Relaxed crystal structures

BaP6Te (P21/m), relaxed in r2SCAN:
{"group": "P2_1/m", "cell": {"a": 9.808, "b": 9.877, "c": 6.748, "beta": 131.64}, "sites": [["Ba", "2e", 0.3846, 0.25, 0.0291], ["Te", "2e", -0.0338, 0.25, -0.0378], ["P", "4f", 0.6027, 0.0813, 0.8794], ["P", "2e", 0.624, 0.25, 0.6993], ["P", "2e", 0.0219, 0.25, 0.371], ["P", "4f", 0.7989, 0.1305, 0.2932]]}

BaMg2P2 (Pnma), relaxed in r2SCAN:
{"group": "Pnma", "cell": {"a": 10.341, "b": 4.285, "c": 10.987}, "sites": [["Ba", "4c", 0.2468, 0.75, 0.3219], ["Mg", "4c", 0.0451, 0.25, 0.1053], ["Mg", "4c", 0.4061, 0.75, 0.0518], ["P", "4c", 0.4877, 0.25, 0.1634], ["P", "4c", 0.1594, 0.75, 0.0327]]}

BaCuP7 (P21), relaxed in r2SCAN:
{"group": "P2_1", "cell": {"a": 9.15, "b": 10.3, "c": 6.36, "beta": 130.53}, "sites": [["Ba", "2a", 0.4206, 0.983, 0.112], ["Cu", "2a", 0.9521, 0.2583, 0.1378], ["P", "2a", 0.0249, 0.9289, 0.0557], ["P", "2a", 0.7176, 0.1222, 1.0291], ["P", "2a", 0.6315, 0.8009, 0.9475], ["P", "2a", 0.7163, 0.9558, 0.8138], ["P", "2a", 0.1039, 0.9055, 0.4542], ["P", "2a", 0.909, 0.0438, 0.4472], ["P", "2a", 0.8523, 0.8263, 0.3911]]}
